Relaxed structures: Pm-3m K3AuO(100) on I-4 Cu2ZnSnS4(100)

2 cells of K3AuO(100) on 1 of Cu2ZnSnS4(100), with [001] along [010]; the film is strained by +4.1% and +3.8% in the plane and −1.2% along its normal. The learned potential PET-MAD placed the film on the substrate, for up to three pairs of terminations. DFT then relaxed up to 6 Å on each side of the interface, with the rest of the substrate held and the rest of the film rigid, and the same atoms of each slab alone.

The interface (10 Au, 18 Cu, 30 K, 10 O, 36 S, 9 Sn and 9 Zn atoms), relaxed in r2SCAN+rVV10:
122
Lattice="5.3958 0 0 0 10.7689 0 0 0 64" pbc="T T F"
S 1.843 4.797 7.353
S 3.369 6.274 7.457
Sn 2.123 8.341 8.568
Zn 5.387 5.524 8.743
Cu 2.264 3.329 8.943
Cu 0.347 10.395 9.333
S 1.499 1.409 9.876
S 4.068 4.079 10.029
S 4.008 9.297 10.041
S 1.252 6.74 10.252
Cu 2.706 5.37 11.346
Zn 2.773 10.751 11.339
Sn 0.036 2.68 11.431
Cu 5.345 8.118 11.494
S 4.066 6.667 12.698
S 1.294 9.521 12.708
S 4.011 1.289 12.824
S 1.458 4.083 12.807
Cu 0 0 14.104
Cu 2.698 2.692 14.104
Zn 0 5.385 14.104
Sn 2.698 8.077 14.104
S 1.393 1.3 15.374
S 3.968 4.085 15.409
S 1.305 6.684 15.531
S 4.125 9.469 15.496
Zn 2.698 0 16.802
Sn 0 2.692 16.802
Cu 2.698 5.385 16.802
Cu 0 8.077 16.802
S 4.091 6.684 18.072
S 1.27 9.469 18.107
S 4.003 1.3 18.229
S 1.428 4.085 18.194
Cu 0 0 19.499
Cu 2.698 2.692 19.499
Zn 0 5.385 19.499
Sn 2.698 8.077 19.499
S 1.393 1.3 20.77
S 3.968 4.085 20.805
S 1.305 6.684 20.927
S 4.125 9.469 20.892
Zn 2.698 0 22.197
Sn 0 2.692 22.197
Cu 2.698 5.385 22.197
Cu 0 8.077 22.197
S 4.091 6.684 23.468
S 1.27 9.469 23.502
S 4.003 1.3 23.625
S 1.428 4.085 23.59
Cu 0 0 24.895
Cu 2.698 2.692 24.895
Zn 0 5.385 24.895
Sn 2.698 8.077 24.895
S 1.372 1.32 26.149
S 3.971 4.066 26.19
S 1.317 6.665 26.323
S 4.102 9.485 26.295
Sn 0.038 2.738 27.607
Cu 2.686 5.334 27.609
Cu 5.34 8.015 27.568
Zn 2.604 10.754 27.581
S 4.12 6.582 28.833
S 1.227 9.405 28.862
S 3.912 1.381 29.039
S 1.443 4.122 29.08
Cu 4.841 10.286 29.805
Cu 3.3 3.36 30.052
Sn 3.101 8.399 30.246
Zn 0.027 5.517 30.424
K 1.241 1.528 31.372
S 1.156 7.283 31.712
S 4.277 4.16 31.849
Au 4.269 9.966 32.308
O 1.454 6.951 33.289
K 1.568 4.237 33.386
K 4.093 6.907 33.482
O 1.514 1.729 33.87
K 4.17 1.889 33.976
K 1.553 9.939 33.965
Au 4.146 9.517 36.203
K 1.357 1.878 36.325
Au 4.085 4.571 36.325
K 1.384 7.048 36.285
O 1.392 1.687 38.822
K 4.09 1.687 38.822
K 1.392 4.379 38.822
O 1.392 7.071 38.822
K 4.09 7.071 38.822
K 1.392 9.764 38.822
K 1.392 1.687 41.384
Au 4.09 4.379 41.384
K 1.392 7.071 41.384
Au 4.09 9.764 41.384
O 1.392 1.687 43.946
K 4.09 1.687 43.946
K 1.392 4.379 43.946
O 1.392 7.071 43.946
K 4.09 7.071 43.946
K 1.392 9.764 43.946
K 1.392 1.687 46.507
Au 4.09 4.379 46.507
K 1.392 7.071 46.507
Au 4.09 9.764 46.507
O 1.392 1.687 49.069
K 4.09 1.687 49.069
K 1.392 4.379 49.069
O 1.392 7.071 49.069
K 4.09 7.071 49.069
K 1.392 9.764 49.069
K 1.375 1.75 51.615
Au 4.075 4.397 51.628
K 1.386 7.016 51.639
Au 4.073 9.719 51.616
K 4.087 6.984 53.966
K 1.381 9.853 53.987
O 1.385 1.673 54.134
K 1.383 4.247 54.311
O 1.383 7.205 54.266
K 4.086 1.837 54.484
Au 4.076 4.805 56.474
K 1.384 6.706 56.681

The strained slab of Pm-3m K3AuO(100) alone (10 Au, 30 K and 10 O atoms), relaxed in r2SCAN+rVV10:
50
Lattice="5.3958 0 0 0 10.7689 0 0 0 40.32" pbc="T T F"
K 1.381 1.271 7.445
Au 4.08 10.156 7.701
K 4.085 7.216 9.573
O 1.383 1.807 9.831
K 1.386 9.6 9.825
O 1.389 7.034 9.981
K 4.081 1.597 10.133
K 1.386 4.461 10.129
K 1.38 1.607 12.463
Au 4.081 4.298 12.512
K 1.376 7.1 12.488
Au 4.078 9.778 12.489
O 1.39 1.663 15.037
K 4.088 1.663 15.037
K 1.39 4.356 15.037
O 1.39 7.048 15.037
K 4.088 7.048 15.037
K 1.39 9.74 15.037
K 1.39 1.663 17.599
Au 4.088 4.356 17.599
K 1.39 7.048 17.599
Au 4.088 9.74 17.599
O 1.39 1.663 20.161
K 4.088 1.663 20.161
K 1.39 4.356 20.161
O 1.39 7.048 20.161
K 4.088 7.048 20.161
K 1.39 9.74 20.161
K 1.39 1.663 22.722
Au 4.088 4.356 22.722
K 1.39 7.048 22.722
Au 4.088 9.74 22.722
O 1.39 1.663 25.284
K 4.088 1.663 25.284
K 1.39 4.356 25.284
O 1.39 7.048 25.284
K 4.088 7.048 25.284
K 1.39 9.74 25.284
K 1.372 1.726 27.83
Au 4.072 4.374 27.843
Au 4.07 9.695 27.831
K 1.383 6.992 27.854
K 4.084 6.96 30.181
K 1.378 9.83 30.202
O 1.382 1.649 30.349
K 1.38 4.223 30.526
O 1.38 7.181 30.481
K 4.083 1.814 30.699
Au 4.074 4.781 32.69
K 1.382 6.682 32.896

The interface (10 Au, 18 Cu, 30 K, 10 O, 36 S, 9 Sn and 9 Zn atoms), relaxed in r2SCAN+rVV10:
122
Lattice="5.3958 0 0 0 10.7689 0 0 0 64" pbc="T T F"
S 1.429 9.623 7.103
S 3.938 6.584 7.168
Sn 2.661 8.156 8.417
Cu 0.255 10.191 8.81
Zn 5.148 5.97 8.867
Cu 2.686 2.675 9.635
S 1.24 1.166 9.961
S 4.138 4.163 10.013
S 1.423 6.748 10.111
S 4.058 9.38 10.092
Cu 2.729 5.372 11.388
Cu 0.019 8.05 11.372
Zn 2.709 10.719 11.386
Sn 0.029 2.676 11.476
S 4.102 6.687 12.688
S 1.262 9.462 12.726
S 1.463 4.11 12.822
S 3.975 1.28 12.851
Cu 0 0 14.114
Cu 2.698 2.692 14.114
Zn 0 5.385 14.114
Sn 2.698 8.077 14.114
S 1.393 1.3 15.385
S 3.968 4.085 15.419
S 1.305 6.684 15.542
S 4.125 9.469 15.507
Zn 2.698 0 16.812
Sn 0 2.692 16.812
Cu 2.698 5.385 16.812
Cu 0 8.077 16.812
S 4.091 6.684 18.082
S 1.27 9.469 18.117
S 4.003 1.3 18.239
S 1.428 4.085 18.205
Cu 0 0 19.51
Cu 2.698 2.692 19.51
Zn 0 5.385 19.51
Sn 2.698 8.077 19.51
S 1.393 1.3 20.78
S 3.968 4.085 20.815
S 1.305 6.684 20.937
S 4.125 9.469 20.903
Zn 2.698 0 22.208
Sn 0 2.692 22.208
Cu 2.698 5.385 22.208
Cu 0 8.077 22.208
S 4.091 6.684 23.478
S 1.27 9.469 23.513
S 4.003 1.3 23.635
S 1.428 4.085 23.601
Cu 0 0 24.906
Cu 2.698 2.692 24.906
Zn 0 5.385 24.906
Sn 2.698 8.077 24.906
S 1.411 1.305 26.145
S 3.954 4.079 26.199
S 4.127 9.46 26.292
S 1.323 6.673 26.351
Sn 0.034 2.714 27.563
Cu 5.368 8.075 27.648
Zn 2.68 10.756 27.575
Cu 2.733 5.337 27.681
S 4.129 6.662 28.913
S 1.276 9.494 28.878
S 4.116 1.214 29.029
S 1.286 4.188 29.069
Cu 3.038 3.04 29.542
Cu 4.801 9.874 29.998
Sn 2.273 7.658 30.329
Zn 0.007 5.661 30.573
K 1.338 1.11 31.313
S 3.614 9.309 31.742
Au 3.945 3.86 31.763
S 1.113 6.45 32.483
K 0.946 9.273 33.649
K 3.819 0.993 33.844
K 1.174 3.585 33.826
K 3.714 6.611 33.834
O 1.106 1.032 33.881
O 0.832 6.178 34.112
K 1.127 0.978 36.464
Au 3.746 3.738 36.519
Au 3.75 9.004 36.5
K 1.057 6.341 36.588
O 1.069 0.975 39.062
K 3.767 0.975 39.062
K 1.069 3.667 39.062
O 1.069 6.359 39.062
K 3.767 6.359 39.062
K 1.069 9.052 39.062
K 1.069 0.975 41.623
Au 3.767 3.667 41.623
K 1.069 6.359 41.623
Au 3.767 9.052 41.623
O 1.069 0.975 44.185
K 3.767 0.975 44.185
K 1.069 3.667 44.185
O 1.069 6.359 44.185
K 3.767 6.359 44.185
K 1.069 9.052 44.185
K 1.069 0.975 46.747
Au 3.767 3.667 46.747
K 1.069 6.359 46.747
Au 3.767 9.052 46.747
O 1.069 0.975 49.309
K 3.767 0.975 49.309
K 1.069 3.667 49.309
O 1.069 6.359 49.309
K 3.767 6.359 49.309
K 1.069 9.052 49.309
K 1.052 0.912 51.855
Au 3.75 3.712 51.856
K 1.063 6.415 51.879
Au 3.752 9.033 51.867
K 1.058 3.578 54.227
K 3.764 6.447 54.206
O 1.062 0.989 54.373
O 1.06 6.226 54.506
K 1.06 9.184 54.551
K 3.763 0.825 54.724
Au 3.753 8.626 56.714
K 1.061 6.725 56.92
